Relaxed structures from a DFT study of IrF3 (R-3c)

They can include metastable forms and reference structures, such as a clean host or a free molecule. Learned potentials proposed many of the starting structures, and made any amorphous part.

A crystal (IrF3), relaxed in rev-vdW-DF2:
{"group": "R-3c", "cell": {"a": 4.955, "c": 13.79}, "sites": [["F", "18e", 0, 0.3277, 0.75], ["Ir", "6b", 0, 0, 0]]}
